Relaxed structures from a DFT study of gaseous Ta(NH2)3; name: triamidotantalum

They can include metastable forms and fragments. An ion may have rearranged or come apart. Learned potentials proposed many of the starting structures.

The neutral form of Ta(NH2)3 (6 H, 3 N and 1 Ta atoms, singlet), relaxed in ωB97X-D3(BJ):
10
pbc="F F F"
Ta 0.003 -0.008 -0.007
N -1.278 -0.667 1.333
H -1.2 -0.492 2.326
H -2.1 -1.227 1.154
N -0.244 -0.457 -1.901
H -0.776 0.096 -2.558
H 0.157 -1.281 -2.331
N 1.515 1.124 0.544
H 2.204 1.544 -0.063
H 1.718 1.369 1.504

The cation of Ta(NH2)3 (6 H, 3 N and 1 Ta atoms, charge +1, doublet), relaxed in ωB97X-D3(BJ):
10
pbc="F F F"
Ta 0 0 0
N -1.146 -0.776 1.338
H -1.1 -0.588 2.336
H -1.895 -1.44 1.161
N -0.245 -0.45 -1.856
H 0.298 -0.078 -2.63
H -0.937 -1.099 -2.218
N 1.391 1.227 0.518
H 2.038 1.686 -0.117
H 1.596 1.518 1.469

The anion of Ta(NH2)3 (6 H, 3 N and 1 Ta atoms, charge -1, doublet), relaxed in ωB97X-D3(BJ):
10
pbc="F F F"
Ta -0.079 -0.003 0.002
N -2.082 -0.223 0.088
H -2.635 -0.16 0.931
H -2.68 -0.413 -0.704
N 1.002 0.38 1.671
H 1.358 1.301 1.905
H 1.523 -0.333 2.171
N 0.918 -0.173 -1.753
H 1.243 0.628 -2.286
H 1.432 -1.004 -2.025
